Relaxed crystal structures

BaHfTe3 (Pnma), relaxed in r2SCAN+rVV10:
{"group": "Pnma", "cell": {"a": 8.068, "b": 11.112, "c": 7.574}, "sites": [["Ba", "4c", 0.0927, 0.25, 0.4652], ["Hf", "4a", 0, 0, 0], ["Te", "4c", 0.4998, 0.25, 0.5895], ["Te", "8d", 0.1917, 0.5416, 0.6852]]}

RaHfTe3 (Pnma), relaxed in r2SCAN+rVV10:
{"group": "Pnma", "cell": {"a": 8.043, "b": 11.247, "c": 7.749}, "sites": [["Ra", "4c", 0.0761, 0.25, 0.4756], ["Hf", "4a", 0, 0, 0], ["Te", "4c", 0.5058, 0.25, 0.5733], ["Te", "8d", 0.1987, 0.5353, 0.6962]]}

RaHfSe3 (C2/m), relaxed in r2SCAN+rVV10:
{"group": "C2/m", "cell": {"a": 12.555, "b": 7.244, "c": 6.439, "beta": 97.5}, "sites": [["Ra", "4i", 0.3362, 0, 0.2563], ["Hf", "2a", 0, 0, 0], ["Hf", "2c", 0, 0, 0.5], ["Se", "4i", 0.8299, 0, 0.2068], ["Se", "8j", 0.0864, 0.2532, 0.2722]]}

RaTiSe3 (P21), no spin, relaxed in r2SCAN+rVV10:
{"group": "P2_1", "cell": {"a": 7.154, "b": 6.049, "c": 7.142, "beta": 120.06}, "sites": [["Ra", "2a", 0.3287, 0.745, 0.6614], ["Ti", "2a", 0.0391, 0.0108, 0.0026], ["Se", "2a", 0.1682, 0.2466, 0.3307], ["Se", "2a", 0.671, 0.2317, 0.835], ["Se", "2a", 0.1737, 0.2565, 0.8334]]}

BaZrSe3 (P63), relaxed in r2SCAN:
{"group": "P6_3", "cell": {"a": 12.444, "c": 6.624}, "sites": [["Ba", "6c", 0.6747, 0.0104, 0.25], ["Zr", "2a", 0, 0, 0.1149], ["Zr", "2b", "1/3", "2/3", 0.8894], ["Zr", "2b", "1/3", "2/3", 0.3878], ["Se", "6c", 0.1739, 0.0059, 0.3534], ["Se", "6c", 0.5188, 0.7023, 0.1487], ["Se", "6c", 0.156, 0.6548, 0.6487]]}

RaZrSe3 (P63cm), relaxed in r2SCAN+rVV10:
{"group": "P6_3cm", "cell": {"a": 12.495, "c": 6.538}, "sites": [["Ra", "6c", 0.3359, 0, 0], ["Zr", "2a", 0, 0, 0.1478], ["Zr", "4b", "1/3", "2/3", 0.3216], ["Se", "6c", 0.1708, 0, 0.4091], ["Se", "12d", 0.1648, 0.4933, 0.5633]]}

BaHfSe3 (P21/c), relaxed in r2SCAN:
{"group": "P2_1/c", "cell": {"a": 7.279, "b": 6.55, "c": 14.186, "beta": 120.64}, "sites": [["Ba", "4e", 0.1601, 0.2448, 0.4127], ["Hf", "4e", 0.4977, 0.6077, 0.7487], ["Se", "4e", 0.1626, 0.151, 0.1722], ["Se", "4e", 0.3099, 0.6488, 0.0779], ["Se", "4e", 0.3571, 0.6501, 0.3473]]}

BaHfSe3 (Pbca), relaxed in r2SCAN:
{"group": "Pbca", "cell": {"a": 14.168, "b": 12.483, "c": 6.559}, "sites": [["Ba", "8c", 0.1307, 0.9211, 0.2623], ["Hf", "8c", 0.1217, 0.2494, 0.11], ["Se", "8c", 0.1175, 0.4191, 0.3521], ["Se", "8c", 0.2538, 0.1707, 0.3527], ["Se", "8c", 0.996, 0.1615, 0.353]]}

BaHfSe3 (Pbca), relaxed in r2SCAN+rVV10:
{"group": "Pbca", "cell": {"a": 14.038, "b": 12.372, "c": 6.517}, "sites": [["Ba", "8c", 0.1313, 0.9216, 0.2646], ["Hf", "8c", 0.1216, 0.2495, 0.1063], ["Se", "8c", 0.1174, 0.4207, 0.3486], ["Se", "8c", 0.2549, 0.17, 0.3493], ["Se", "8c", 0.9947, 0.1611, 0.3494]]}

BaHfSe3 (Pnma), no spin, relaxed in r2SCAN+rVV10:
{"group": "Pnma", "cell": {"a": 9.049, "b": 4.003, "c": 14.935}, "sites": [["Ba", "4c", 0.0666, 0.25, 0.1742], ["Hf", "4c", 0.3369, 0.25, 0.941], ["Se", "4c", 0.2145, 0.25, 0.787], ["Se", "4c", 0.3313, 0.25, 0.5047], ["Se", "4c", 0.4744, 0.25, 0.1051]]}

RaHfSe3 (Pnma), relaxed in r2SCAN+rVV10:
{"group": "Pnma", "cell": {"a": 6.467, "b": 7.268, "c": 12.386}, "sites": [["Ra", "4c", 0.2394, 0.25, 0.9127], ["Hf", "4c", 0.0807, 0.25, 0.2514], ["Se", "4c", 0.3249, 0.25, 0.4205], ["Se", "8d", 0.3229, 0.5018, 0.163]]}
